Relaxed structures: P4/nmm Ta2Se(001) on P-4m2 HgCdTe2(001) [zincblende (100)]

4 cells of Ta2Se(001) on 2 of HgCdTe2(001), with [010] along [110]; the film is strained by −3.2% and −3.2% in the plane and +3.7% along its normal. The learned potential PET-MAD placed the film on the substrate, for up to three pairs of terminations. DFT then relaxed up to 6 Å on each side of the interface, with the rest of the substrate held and the rest of the film rigid, and the same atoms of each slab alone.

The strained slab of P4/nmm Ta2Se(001) alone (16 Se and 32 Ta atoms), relaxed in r2SCAN+rVV10:
48
Lattice="4.6089 4.6089 0 -4.6089 4.6089 0 0 0 32" pbc="T T F"
Se 2.275 2.33 7.083
Se -0.03 4.634 7.083
Se 4.579 4.634 7.083
Se 2.275 6.939 7.083
Ta -0.03 2.33 8.38
Ta -2.334 4.635 8.38
Ta 2.275 4.635 8.38
Ta -0.03 6.939 8.38
Ta 2.275 2.33 10.029
Ta -0.029 4.634 10.029
Ta 4.579 4.634 10.029
Ta 2.275 6.939 10.029
Ta -0.029 2.329 11.606
Ta -2.334 4.634 11.606
Ta 2.275 4.634 11.606
Ta -0.029 6.938 11.606
Ta 2.275 2.33 13.285
Ta -0.029 4.635 13.285
Ta 4.579 4.635 13.285
Ta 2.275 6.939 13.285
Se -0.029 2.329 14.575
Se -2.334 4.634 14.575
Se 2.275 4.634 14.575
Se -0.029 6.938 14.575
Se 2.275 2.329 17.427
Se -0.029 4.634 17.427
Se 4.58 4.634 17.427
Se 2.275 6.938 17.427
Ta -0.029 2.33 18.716
Ta -2.333 4.634 18.716
Ta 2.276 4.634 18.716
Ta -0.029 6.939 18.716
Ta 2.276 2.329 20.395
Ta -0.028 4.634 20.395
Ta 4.58 4.634 20.395
Ta 2.276 6.938 20.395
Ta -0.027 2.33 21.953
Ta -2.332 4.634 21.953
Ta 2.277 4.634 21.953
Ta -0.028 6.939 21.953
Ta 2.273 2.329 23.61
Ta -0.031 4.633 23.61
Ta 4.578 4.633 23.61
Ta 2.273 6.938 23.61
Se -0.031 2.331 24.883
Se -2.336 4.636 24.883
Se 2.273 4.636 24.883
Se -0.031 6.94 24.883
